Relaxed point defects in CsInSb (C2/m)

Each is one defect in a periodic cell, named by the atoms that it adds and removes. Nearby atoms may have rearranged, and its site needn't be the most stable one. Unless it was free, the lattice is the bulk crystal's, which may come from another functional.

In in place of one Sb atom (Cs16In17Sb15, charge +1, atomic moments summing to 0.4 μB), relaxed in r2SCAN+rVV10:
48
Lattice="-12.3053 0 -0.0501 4.9317 -9.3346 -7.7944 -4.9317 -9.3346 7.7944" pbc="T T T"
In 0.424 -9.336 -7.493
In -4.745 -9.48 -6.512
Cs -2.161 -11.745 -5.06
Cs -8.227 -9.36 -5.049
Cs -2.123 -6.945 -5.01
Cs 0.895 -13.987 -2.807
Cs -5.244 -11.743 -2.831
Cs 0.884 -9.336 -2.844
Cs -5.293 -6.971 -2.835
Cs 0.907 -4.578 -2.801
Sb -8.695 -11.644 -1.803
Sb -2.6 -9.337 -1.83
Sb -8.736 -6.948 -1.822
Sb -2.592 -4.659 -1.804
Sb -8.661 -16.324 -1.705
Sb -2.532 -14 -1.743
Sb -8.746 -2.137 -1.447
In -7.621 -13.959 -0.354
In -1.5 -11.635 -0.37
In -7.655 -9.287 -0.396
In -1.511 -6.993 -0.413
In -1.481 -16.332 -0.335
In -7.672 -4.652 -0.329
In -1.522 -2.397 -0.327
In -10.845 -11.649 0.23
In -10.883 -7.057 0.22
In -10.849 -16.289 0.311
In -4.662 -14.019 0.314
In -4.707 -9.343 0.256
In -4.711 -4.69 0.281
In -11.019 -2.516 0.477
Sb -3.58 -16.338 1.75
Sb -9.79 -13.974 1.665
Sb -3.619 -11.653 1.694
Sb -9.789 -9.344 1.654
Sb -3.616 -7.022 1.659
Sb -9.803 -4.812 1.719
Sb -3.63 -2.371 1.722
Cs -13.223 -13.951 2.729
Cs -7.07 -11.64 2.731
Cs -13.215 -9.307 2.722
Cs -7.029 -7.047 2.762
Cs -13.247 -4.744 2.775
Cs -10.243 -11.649 4.966
Cs -3.995 -9.304 4.963
Cs -10.158 -7.028 4.963
Sb -7.391 -9.356 6.032
In -12.248 -9.171 7.479

Sb in place of one Cs atom (Cs15In16Sb17, charge +2), relaxed in r2SCAN+rVV10:
48
Lattice="-12.3053 0 -0.0501 4.9317 -9.3346 -7.7944 -4.9317 -9.3346 7.7944" pbc="T T T"
In 0.199 -9.327 -7.673
Sb -4.937 -9.184 -6.175
Sb 0.958 -11.524 -5.909
Sb 1.847 -7.655 -5.939
Sb 3.384 -10.081 -5.505
Cs -1.854 -7.103 -4.956
Cs -2.354 -11.572 -4.925
Cs -5.5 -11.344 -3.015
Cs 0.834 -13.912 -2.808
Cs -5.176 -7.005 -2.815
Cs 0.984 -4.699 -2.718
Cs 1.055 -9.36 -2.528
Sb -8.702 -16.265 -1.927
Sb -8.612 -2.286 -1.816
Sb -2.599 -13.956 -1.676
Sb -2.468 -9.342 -1.662
Sb -8.645 -11.706 -1.589
Sb -8.593 -6.967 -1.64
Sb -2.449 -4.546 -1.565
In -1.439 -16.396 -0.468
In -1.36 -2.047 -0.436
In -7.665 -14.124 -0.32
In -7.585 -9.322 -0.277
In -1.448 -6.973 -0.257
In -7.629 -4.574 -0.302
In -1.433 -11.69 -0.244
In -10.858 -16.296 0.104
In -4.749 -13.777 0.186
In -4.637 -9.363 0.331
In -10.793 -7.011 0.341
In -10.675 -2.236 0.267
In -10.812 -11.745 0.401
In -4.603 -4.695 0.39
Sb -9.741 -14.14 1.722
Sb -9.735 -9.355 1.724
Sb -9.818 -4.607 1.688
Sb -3.582 -11.721 1.781
Sb -3.588 -7.033 1.769
Cs -13.187 -14.173 2.732
Cs -7.056 -11.74 2.724
Cs -13.17 -9.345 2.742
Cs -7.058 -6.937 2.743
Cs -13.299 -4.51 2.674
Cs -10.151 -11.76 4.902
Cs -4 -9.314 4.91
Cs -10.211 -6.892 4.871
Sb -7.529 -9.298 5.838
In -12.634 -9.216 7.368

Sb in place of one Cs atom (Cs15In16Sb17, charge -2), relaxed in r2SCAN+rVV10:
48
Lattice="-12.3053 0 -0.0501 4.9317 -9.3346 -7.7944 -4.9317 -9.3346 7.7944" pbc="T T T"
In 0.233 -9.376 -7.582
Sb -4.854 -9.371 -6.213
Sb 0.976 -7.267 -5.739
Sb -8.695 -8.314 -5.616
Cs -2.073 -11.568 -5.044
Cs -2.384 -7.044 -4.863
Cs -5.614 -7.189 -3.08
Cs 0.94 -13.988 -2.796
Cs 0.851 -4.678 -2.796
Cs -5.17 -11.704 -2.732
Cs 1.116 -9.435 -2.729
Sb -8.48 -16.306 -1.936
Sb -8.7 -2.406 -1.814
Sb -8.579 -11.72 -1.671
Sb -2.512 -9.295 -1.714
Sb -2.615 -4.695 -1.736
Sb -8.781 -6.915 -1.626
Sb -2.419 -14.174 -1.469
In -1.127 -16.628 -0.429
In -7.527 -14.089 -0.285
In -1.455 -11.644 -0.313
In -7.645 -9.282 -0.332
In -1.481 -6.938 -0.278
In -7.607 -4.64 -0.271
In -1.471 -2.257 -0.314
In -10.647 -16.397 0.06
In -10.8 -11.698 0.29
In -4.683 -9.282 0.307
In -10.858 -2.348 0.251
In -10.86 -6.965 0.407
In -4.675 -4.621 0.373
In -4.593 -14.181 0.49
Sb -9.806 -14.084 1.651
Sb -3.635 -11.652 1.706
Sb -9.767 -9.358 1.745
Sb -3.544 -2.262 1.72
Sb -3.602 -6.991 1.781
Sb -9.766 -4.599 1.799
Cs -13.308 -14.042 2.602
Cs -7.082 -11.729 2.721
Cs -13.197 -9.34 2.724
Cs -7.032 -6.974 2.739
Cs -13.206 -4.495 2.742
Cs -10.201 -11.766 4.925
Cs -10.025 -6.979 4.945
Cs -3.94 -9.383 4.956
Sb -7.464 -9.373 5.917
In -12.544 -9.356 7.334

Sb in place of one Cs atom (Cs15In16Sb17, charge -4), loosely relaxed in r2SCAN+rVV10:
48
Lattice="-12.3053 0 -0.0501 4.9317 -9.3346 -7.7944 -4.9317 -9.3346 7.7944" pbc="T T T"
In 0.203 -9.37 -7.712
Sb -5.172 -9.379 -6.029
Sb -8.025 -9.359 -5.426
Cs -2.294 -7.106 -5.057
Cs -2.277 -11.558 -5.018
Cs 1.132 -9.355 -2.99
Cs -5.453 -7.115 -2.953
Cs -5.329 -11.572 -2.754
Cs 0.85 -4.627 -2.795
Cs 0.878 -14.033 -2.719
Sb -8.536 -16.284 -1.889
Sb -8.553 -2.374 -1.912
Sb -8.739 -11.658 -1.673
Sb -2.48 -9.261 -1.733
Sb -8.786 -6.956 -1.724
Sb -2.566 -4.684 -1.723
Sb -2.508 -14.008 -1.64
In -1.498 -11.654 -0.359
In -7.662 -9.278 -0.355
In -7.619 -4.658 -0.358
In -7.616 -13.999 -0.343
In -1.482 -6.919 -0.306
In -1.392 -1.913 0.041
In -1.348 -16.869 0.083
In -10.734 -16.356 0.181
In -10.75 -2.385 0.171
In -4.691 -14.038 0.318
In -10.869 -11.663 0.332
In -4.645 -9.288 0.318
In -10.867 -6.992 0.344
In -4.7 -4.694 0.287
Sb -3.789 -16.401 1.691
Sb -9.792 -14.021 1.725
Sb -3.62 -11.657 1.724
Sb -3.782 -2.333 1.684
Sb -9.753 -9.331 1.752
Sb -3.585 -6.986 1.786
Sb -9.758 -4.672 1.754
Cs -13.316 -14.237 2.614
Cs -7.043 -11.71 2.717
Cs -13.187 -9.328 2.717
Cs -7.016 -6.949 2.753
Cs -13.241 -4.359 2.754
Cs -10.052 -11.733 4.955
Cs -3.846 -9.337 5.042
Cs -10.029 -6.978 4.964
Sb -7.318 -9.35 5.88
In -12.579 -9.34 7.481

Sb in place of one Cs atom (Cs15In16Sb17, charge +1, atomic moments summing to 0.5 μB), relaxed in r2SCAN+rVV10:
48
Lattice="-12.3053 0 -0.0501 4.9317 -9.3346 -7.7944 -4.9317 -9.3346 7.7944" pbc="T T T"
In 0.203 -9.373 -7.656
Sb -4.934 -9.209 -6.197
Sb 1.828 -7.645 -5.964
Sb 0.849 -11.52 -5.8
Sb 3.322 -10.118 -5.573
Cs -1.874 -7.128 -4.956
Cs -2.456 -11.587 -4.898
Cs -5.546 -11.328 -3.029
Cs 0.827 -13.944 -2.782
Cs -5.163 -6.972 -2.778
Cs 0.97 -4.686 -2.721
Cs 1.086 -9.359 -2.546
Sb -8.686 -16.259 -1.91
Sb -8.561 -2.309 -1.857
Sb -2.616 -13.946 -1.676
Sb -2.473 -9.334 -1.671
Sb -8.607 -6.961 -1.66
Sb -8.665 -11.74 -1.581
Sb -2.442 -4.491 -1.51
In -1.441 -16.389 -0.472
In -1.2 -2.013 -0.462
In -7.664 -14.126 -0.285
In -1.43 -11.68 -0.253
In -7.606 -9.325 -0.296
In -1.444 -6.958 -0.269
In -7.596 -4.584 -0.298
In -10.857 -16.303 0.119
In -4.744 -13.796 0.214
In -10.659 -2.256 0.18
In -4.649 -9.352 0.324
In -10.804 -7.006 0.329
In -10.807 -11.751 0.419
In -4.612 -4.637 0.422
Sb -9.736 -9.349 1.729
Sb -9.819 -4.612 1.67
Sb -9.746 -14.153 1.755
Sb -3.579 -11.711 1.778
Sb -3.588 -7.025 1.76
Cs -13.316 -4.488 2.65
Cs -13.205 -14.174 2.733
Cs -7.052 -11.728 2.723
Cs -13.158 -9.333 2.729
Cs -7.056 -6.934 2.734
Cs -10.11 -11.756 4.902
Cs -3.957 -9.304 4.904
Cs -10.191 -6.916 4.885
Sb -7.489 -9.319 5.85
In -12.616 -9.241 7.357

Sb in place of one Cs atom (Cs15In16Sb17, charge -1, atomic moments summing to 0.4 μB), loosely relaxed in r2SCAN+rVV10:
48
Lattice="-12.3053 0 -0.0501 4.9317 -9.3346 -7.7944 -4.9317 -9.3346 7.7944" pbc="T T T"
In 0.231 -9.385 -7.512
Sb -4.914 -9.375 -6.189
Sb 0.903 -7.178 -5.734
Sb 3.484 -8.266 -5.579
Cs -2.114 -11.62 -5.075
Cs -2.429 -7.072 -4.886
Cs -5.487 -7.137 -2.933
Cs 0.945 -13.99 -2.806
Cs -5.205 -11.69 -2.793
Cs 1.048 -9.486 -2.764
Cs 0.877 -4.663 -2.765
Sb -8.487 -16.306 -1.911
Sb -2.58 -4.699 -1.757
Sb -8.67 -2.378 -1.801
Sb -8.599 -11.721 -1.685
Sb -2.52 -9.322 -1.723
Sb -8.776 -6.981 -1.706
Sb -2.443 -14.131 -1.503
In -1.088 -16.494 -0.444
In -7.541 -14.063 -0.283
In -1.45 -11.642 -0.301
In -7.632 -9.31 -0.345
In -1.475 -6.97 -0.305
In -7.603 -4.679 -0.348
In -1.468 -2.315 -0.318
In -10.619 -16.37 0.087
In -10.846 -2.373 0.237
In -10.801 -11.7 0.29
In -4.674 -9.314 0.312
In -4.672 -4.685 0.317
In -4.615 -14.12 0.449
In -10.867 -7.014 0.354
Sb -9.794 -14.058 1.681
Sb -3.623 -11.658 1.729
Sb -9.753 -9.356 1.724
Sb -9.744 -4.667 1.714
Sb -3.586 -2.345 1.703
Sb -3.584 -7.003 1.763
Cs -13.284 -13.967 2.656
Cs -13.181 -9.347 2.734
Cs -7.017 -6.997 2.746
Cs -7.069 -11.711 2.752
Cs -13.162 -4.529 2.752
Cs -10.031 -6.989 4.947
Cs -10.156 -11.693 4.983
Cs -3.937 -9.374 4.967
Sb -7.422 -9.325 6.038
In -12.571 -9.331 7.388

Sb in place of one Cs atom (Cs15In16Sb17, charge -3, atomic moments summing to 0.4 μB), loosely relaxed in r2SCAN+rVV10:
48
Lattice="-12.3053 0 -0.0501 4.9317 -9.3346 -7.7944 -4.9317 -9.3346 7.7944" pbc="T T T"
In 0.225 -9.374 -7.612
Sb -5.102 -9.374 -6.089
Sb -7.934 -9.297 -5.439
Cs -2.244 -11.566 -5.012
Cs -2.276 -7.094 -5.034
Cs 1.149 -9.367 -2.982
Cs -5.444 -7.131 -2.958
Cs -5.33 -11.564 -2.774
Cs 0.828 -4.643 -2.789
Cs 0.879 -14.033 -2.726
Sb -8.544 -16.281 -1.895
Sb -8.599 -2.384 -1.898
Sb -8.729 -11.675 -1.665
Sb -2.473 -9.273 -1.726
Sb -8.781 -6.956 -1.713
Sb -2.568 -4.672 -1.723
Sb -2.495 -14.022 -1.632
In -7.609 -14.001 -0.324
In -1.493 -11.658 -0.346
In -7.662 -9.285 -0.345
In -1.488 -6.917 -0.308
In -7.613 -4.666 -0.349
In -1.383 -1.912 0.036
In -1.358 -16.824 0.061
In -10.742 -16.35 0.173
In -10.76 -2.389 0.187
In -4.684 -14.03 0.315
In -10.867 -11.672 0.335
In -4.647 -9.296 0.316
In -10.874 -6.995 0.343
In -4.696 -4.704 0.273
Sb -3.788 -16.397 1.704
Sb -9.796 -14.041 1.724
Sb -3.622 -11.666 1.735
Sb -9.758 -4.653 1.742
Sb -3.756 -2.351 1.691
Sb -9.761 -9.332 1.755
Sb -3.598 -6.983 1.784
Cs -13.303 -14.235 2.635
Cs -7.056 -11.701 2.73
Cs -13.202 -9.33 2.706
Cs -7.034 -6.951 2.752
Cs -13.24 -4.381 2.755
Cs -10.094 -11.752 4.941
Cs -3.932 -9.331 5.039
Cs -10.047 -6.94 4.951
Sb -7.412 -9.343 5.934
In -12.525 -9.336 7.32

Sb in place of one In atom (Cs16In15Sb17, charge -2), relaxed in r2SCAN+rVV10:
48
Lattice="-12.3053 0 -0.0501 4.9317 -9.3346 -7.7944 -4.9317 -9.3346 7.7944" pbc="T T T"
In 0.259 -9.342 -7.489
Sb -4.802 -9.35 -6.09
Cs -2.11 -11.702 -5.011
Cs -2.084 -6.987 -4.997
Cs -8.186 -9.318 -4.926
Cs 0.864 -14.074 -2.831
Cs -5.158 -11.67 -2.815
Cs -5.208 -6.971 -2.848
Cs 0.851 -4.608 -2.829
Cs 1.033 -9.385 -2.745
Sb -8.681 -16.341 -1.754
Sb -2.536 -14.03 -1.755
Sb -8.741 -11.814 -1.775
Sb -2.359 -9.291 -1.807
Sb -8.82 -6.859 -1.789
Sb -2.546 -4.604 -1.752
Sb -8.716 -2.305 -1.753
Sb -7.309 -9.327 -0.913
In -7.646 -4.627 -0.355
In -1.469 -16.337 -0.325
In -7.613 -14.051 -0.32
In -1.427 -11.672 -0.337
In -1.436 -6.939 -0.303
In -1.483 -2.29 -0.324
In -4.523 -9.325 0.235
In -10.817 -16.353 0.303
In -4.652 -14.029 0.319
In -10.84 -11.662 0.333
In -4.681 -4.659 0.298
In -10.832 -2.359 0.313
In -10.864 -7.059 0.363
Sb -3.584 -16.381 1.738
Sb -9.763 -14.038 1.73
Sb -3.56 -11.732 1.733
Sb -9.756 -4.673 1.729
Sb -3.613 -2.32 1.732
Sb -3.584 -6.899 1.756
Sb -10.172 -9.372 1.918
Cs -7.149 -11.429 2.422
Cs -7.188 -7.294 2.361
Cs -13.204 -13.99 2.775
Cs -13.177 -4.609 2.775
Cs -13.525 -9.292 2.855
Cs -10.153 -6.989 4.913
Cs -10.195 -11.677 4.951
Cs -4.101 -9.324 5.076
Sb -7.495 -9.314 6.022
In -12.544 -9.331 7.445

Sb in place of one In atom (Cs16In15Sb17, charge +1, atomic moments summing to 0.4 μB), loosely relaxed in r2SCAN+rVV10:
48
Lattice="-12.3053 0 -0.0501 4.9317 -9.3346 -7.7944 -4.9317 -9.3346 7.7944" pbc="T T T"
In 0.262 -9.354 -7.502
Sb -4.821 -9.354 -6.131
Cs -2.122 -11.669 -5.051
Cs -8.259 -9.33 -5.104
Cs -2.124 -6.992 -5.044
Cs -5.207 -11.67 -2.868
Cs -5.216 -7.01 -2.876
Cs 0.904 -13.963 -2.795
Cs 0.936 -9.338 -2.849
Cs 0.885 -4.715 -2.779
Sb -2.443 -9.308 -1.864
Sb -8.691 -16.284 -1.787
Sb -2.538 -13.982 -1.778
Sb -2.549 -4.646 -1.775
Sb -8.706 -2.349 -1.792
Sb -8.661 -11.593 -1.745
Sb -8.671 -7.034 -1.741
In -1.482 -11.644 -0.373
In -1.485 -6.972 -0.368
In -1.468 -16.304 -0.345
In -7.591 -13.994 -0.325
Sb -7.606 -9.306 -0.293
In -7.608 -4.622 -0.319
In -1.472 -2.317 -0.35
In -4.474 -9.356 0.183
In -10.826 -16.345 0.274
In -4.656 -14.031 0.281
In -10.881 -11.693 0.301
In -10.883 -7.031 0.315
In -4.672 -4.675 0.28
In -10.834 -2.368 0.272
Sb -3.606 -16.347 1.713
Sb -9.758 -14.002 1.685
Sb -3.629 -11.678 1.684
Sb -3.641 -7.016 1.683
Sb -9.769 -4.703 1.689
Sb -3.61 -2.357 1.711
Sb -9.96 -9.368 1.811
Cs -13.201 -13.989 2.716
Cs -13.201 -4.671 2.722
Cs -7.089 -11.619 2.768
Cs -13.349 -9.331 2.793
Cs -7.093 -7.036 2.763
Cs -10.186 -11.658 4.984
Cs -4.043 -9.335 5.039
Cs -10.174 -7.018 4.974
Sb -7.472 -9.313 6.044
In -12.553 -9.314 7.418

Sb in place of one In atom (Cs32In31Sb33, charge +2), relaxed in r2SCAN+rVV10:
96
Lattice="13.5262 -2.3336 7.8696 3.7108 -2.3336 -15.6139 -6.1526 16.3355 -0.025" pbc="T T T"
Sb 6.265 -2.329 -13.867
Sb 0.11 9.331 -13.896
Cs 2.811 2.348 -12.851
Cs 2.806 7.005 -12.824
Cs 2.813 11.664 -12.849
Cs 5.873 0.022 -10.623
Cs 5.855 4.678 -10.597
Cs -0.287 6.979 -10.609
Cs 5.854 9.33 -10.584
Cs -0.276 11.626 -10.646
Sb 8.612 -2.343 -9.536
Sb 2.386 -0.031 -9.511
Sb 8.547 2.328 -9.516
Sb 2.404 4.623 -9.53
Sb 8.552 6.994 -9.507
Sb 2.407 9.319 -9.536
In 15.78 -2.335 -8.072
In 9.641 0.023 -8.087
In 3.494 2.349 -8.069
In 9.62 4.66 -8.097
In 3.475 6.978 -8.116
In 9.624 9.32 -8.095
In 3.492 11.633 -8.106
Sb -2.734 13.999 -8.142
In 6.43 2.361 -7.474
In 0.253 4.674 -7.494
In 6.418 6.998 -7.463
In 0.286 9.317 -7.495
In 12.59 0.001 -7.418
In 12.565 4.669 -7.432
In 6.445 11.674 -7.437
In 0.573 14.006 -7.414
Sb 1.32 2.334 -6.074
Sb 1.325 6.997 -6.079
Sb 13.647 -2.327 -6.009
Sb 7.482 0.045 -6.012
Sb 13.628 2.338 -6.019
Sb 7.477 4.668 -6.044
Sb 7.48 9.326 -6.04
Sb 1.335 11.638 -6.032
Cs 10.21 -2.324 -4.951
Cs 10.194 2.368 -4.96
Cs 4.033 4.676 -4.983
Cs 10.187 6.992 -5.012
Cs 4.036 9.315 -4.988
Cs -2.115 11.674 -4.953
Cs 10.183 11.667 -5.035
Cs 4.04 0.011 -4.936
Cs 13.215 -0.012 -2.764
Cs 0.914 4.662 -2.775
Cs 7.058 7.004 -2.776
Cs 0.912 9.319 -2.772
Cs 7.035 11.661 -2.796
Cs 0.926 14.008 -2.763
Cs 0.917 0.008 -2.736
Cs 7.077 2.365 -2.727
Sb 9.769 0.02 -1.706
Sb 3.628 2.336 -1.711
Sb 9.785 4.719 -1.678
Sb 3.616 6.989 -1.714
Sb -2.536 9.324 -1.738
Sb 9.769 9.359 -1.656
Sb 3.605 11.666 -1.73
Sb -2.547 13.998 -1.733
In 10.781 -2.327 -0.303
In 4.686 -0.003 -0.307
In 10.84 2.346 -0.278
In 4.687 4.666 -0.297
In -1.465 7 -0.324
In 4.627 9.33 -0.317
In -1.473 11.659 -0.335
In 10.874 6.98 -0.209
In 1.493 2.341 0.34
In 1.479 7.002 0.343
In 1.469 11.671 0.333
In -4.671 14.003 0.324
In 13.699 -2.258 0.372
In 7.63 0.015 0.355
In 7.63 4.682 0.362
In 7.544 9.268 0.356
Sb 2.555 4.672 1.748
Sb 8.667 11.675 1.681
Sb 2.548 14.009 1.737
Sb 8.705 2.349 1.756
Sb 8.699 7.019 1.784
Sb 2.546 9.343 1.75
Cs 11.388 0.023 2.842
Cs 5.26 2.337 2.797
Cs 5.237 6.99 2.831
Cs 5.259 11.679 2.813
Cs 11.407 4.661 2.87
Cs 8.328 -0.004 5.039
Cs 8.288 4.662 5.061
Cs 8.29 9.323 5.104
Sb 10.994 2.331 6.141
Sb 4.845 13.992 6.117

One Cs vacancy (Cs31In32Sb32, charge -1), relaxed in r2SCAN+rVV10:
95
Lattice="13.5262 -2.3336 7.8696 3.7108 -2.3336 -15.6139 -6.1526 16.3355 -0.025" pbc="T T T"
Sb 6.133 -2.325 -13.869
Sb 0.1 9.343 -13.915
Cs 2.802 2.244 -12.826
Cs 2.795 7.001 -12.839
Cs 2.78 11.696 -12.841
Cs -0.379 11.726 -10.668
Cs 5.782 -0.05 -10.64
Cs 5.836 4.667 -10.562
Cs -0.307 7.001 -10.606
Cs 5.826 9.317 -10.577
Sb 8.531 -2.34 -9.512
Sb 2.396 0.015 -9.469
Sb 8.531 2.313 -9.511
Sb 2.399 4.656 -9.531
Sb 8.552 6.999 -9.512
Sb 2.374 9.337 -9.542
In 15.775 -2.395 -8.077
In 9.618 -0.011 -8.097
In 3.468 2.338 -8.089
In 9.611 4.664 -8.11
In 3.466 7.002 -8.128
In 9.622 9.378 -8.099
In 3.461 11.664 -8.136
In -2.704 13.995 -8.124
In 0.257 4.681 -7.48
In 6.423 7.049 -7.453
In 0.251 9.35 -7.481
In 6.412 11.677 -7.49
In 0.247 14.011 -7.482
In 12.574 -0.027 -7.43
In 6.412 2.346 -7.447
In 12.563 4.668 -7.437
Sb 7.483 4.697 -6.05
Sb 1.324 7.019 -6.07
Sb 7.51 9.385 -6.071
Sb 1.33 11.682 -6.07
Sb 13.662 -2.361 -6.049
Sb 7.478 0.006 -6.041
Sb 13.631 2.325 -6.026
Sb 1.314 2.359 -6.046
Cs 10.183 -2.335 -4.984
Cs 4.017 0.003 -5.013
Cs 10.172 2.351 -4.989
Cs 4.029 4.686 -4.999
Cs 10.178 7.106 -4.986
Cs 4.049 9.353 -5.014
Cs -2.139 11.665 -5.039
Cs 7.314 11.666 -2.961
Cs 0.924 -0.007 -2.768
Cs 7.095 2.319 -2.756
Cs 0.927 4.659 -2.764
Cs 7.08 7.004 -2.752
Cs 0.942 9.343 -2.773
Cs 0.952 13.987 -2.78
Cs 13.23 -0.02 -2.726
Sb 9.771 -0.009 -1.686
Sb 3.618 2.324 -1.724
Sb 9.77 4.661 -1.678
Sb 3.628 6.995 -1.711
Sb -2.526 9.319 -1.739
Sb 3.706 11.66 -1.734
Sb -2.527 13.996 -1.749
Sb 9.772 9.304 -1.627
In 10.853 -2.338 -0.269
In 4.626 -0.006 -0.258
In 10.828 2.322 -0.269
In 4.678 4.65 -0.309
In -1.469 6.976 -0.332
In 4.709 9.325 -0.297
In -1.461 11.665 -0.344
In 10.835 6.982 -0.239
In 1.447 2.33 0.315
In 1.474 7.007 0.327
In 1.507 11.675 0.293
In -4.701 14.019 0.289
In 13.78 -2.324 0.406
In 7.603 0.003 0.352
In 7.622 4.674 0.366
In 7.632 9.338 0.381
Sb 2.532 4.674 1.728
Sb 2.538 9.345 1.731
Sb 2.528 14.005 1.734
Sb 8.676 2.336 1.772
Sb 8.685 6.992 1.805
Sb 8.686 11.678 1.8
Cs 11.385 -0.004 2.836
Cs 5.205 2.321 2.809
Cs 5.23 7.001 2.812
Cs 5.226 11.668 2.804
Cs 11.395 4.65 2.853
Cs 8.277 0.002 5.062
Cs 8.286 4.653 5.091
Cs 8.291 9.335 5.085
Sb 4.821 13.991 6.049
Sb 10.997 2.311 6.129

One In vacancy (Cs32In31Sb32, charge -3), relaxed in r2SCAN+rVV10:
95
Lattice="13.5262 -2.3336 7.8696 3.7108 -2.3336 -15.6139 -6.1526 16.3355 -0.025" pbc="T T T"
Sb 6.242 -2.332 -13.882
Sb 0.089 9.36 -13.907
Cs 2.791 2.339 -12.779
Cs 2.775 7.038 -12.833
Cs 2.766 11.684 -12.793
Cs 5.841 4.658 -10.573
Cs -0.334 7.056 -10.605
Cs 5.834 -0.09 -10.458
Cs 5.814 9.358 -10.516
Cs -0.336 11.788 -10.481
Sb 8.716 -2.322 -9.587
Sb 2.388 4.755 -9.569
Sb 2.387 0.026 -9.516
Sb 8.562 2.346 -9.539
Sb 8.552 7.007 -9.514
Sb 2.383 9.364 -9.547
In 3.403 2.347 -8.234
In 15.782 -2.337 -8.068
In 9.614 0.007 -8.11
In 9.612 4.669 -8.107
In 3.447 7.044 -8.128
In 9.632 9.341 -8.109
In 3.459 11.687 -8.126
In 0.239 14.004 -7.572
In 6.4 2.348 -7.474
In 0.261 4.678 -7.5
In 12.564 4.687 -7.452
In 6.415 7.027 -7.458
In 0.24 9.352 -7.475
In 6.411 11.677 -7.477
In 12.563 0.022 -7.449
Sb 1.328 2.358 -6.097
Sb 7.482 4.695 -6.059
Sb 1.321 6.999 -6.07
Sb 7.506 9.358 -6.054
Sb 13.635 -2.325 -6.035
Sb 7.554 0.08 -6.029
Sb 13.649 2.36 -6.032
Sb 1.408 11.609 -6.032
Cs 3.964 -0.237 -5.507
Cs -2.186 11.892 -5.486
Cs 10.168 -2.33 -4.995
Cs 10.218 2.385 -4.962
Cs 4.028 4.637 -5.035
Cs 4.082 9.289 -4.962
Cs 10.167 7.027 -4.927
Cs 10.182 11.686 -4.886
Cs 0.964 0.011 -2.87
Cs 7.039 2.293 -2.835
Cs 0.926 4.65 -2.813
Cs 0.92 9.345 -2.81
Cs 0.911 13.982 -2.845
Cs 13.214 0.03 -2.714
Cs 7.056 6.956 -2.749
Cs 7.127 11.67 -2.664
Sb -2.526 9.34 -1.754
Sb -2.532 14.002 -1.779
Sb 9.744 -0.025 -1.704
Sb 3.618 2.326 -1.732
Sb 9.749 4.586 -1.705
Sb 3.595 6.976 -1.718
Sb 9.744 9.286 -1.672
Sb 3.626 11.66 -1.703
In 10.772 6.991 -0.364
In 10.874 -2.337 -0.265
In 4.674 -0.006 -0.321
In 10.826 2.293 -0.295
In 4.683 4.654 -0.308
In -1.46 6.999 -0.337
In 4.725 9.313 -0.293
In -1.47 11.681 -0.343
In 7.606 0.01 0.332
In 1.481 2.338 0.323
In 1.459 6.988 0.315
In 1.474 11.676 0.317
In -4.676 14.013 0.272
In 13.844 -2.396 0.404
In 7.632 4.655 0.355
In 7.691 9.393 0.383
Sb 2.492 9.311 1.721
Sb 2.49 14.031 1.726
Sb 8.691 2.318 1.772
Sb 2.536 4.669 1.75
Sb 8.689 6.975 1.767
Sb 8.368 11.665 1.987
Cs 11.419 -0.042 2.793
Cs 5.221 2.338 2.835
Cs 11.387 4.686 2.797
Cs 5.239 7.045 2.788
Cs 4.981 11.673 2.849
Cs 8.411 -0.003 5.049
Cs 8.311 9.323 4.992
Cs 8.307 4.649 5.061
Sb 11.019 2.335 6.118
Sb 4.868 14.005 6.096
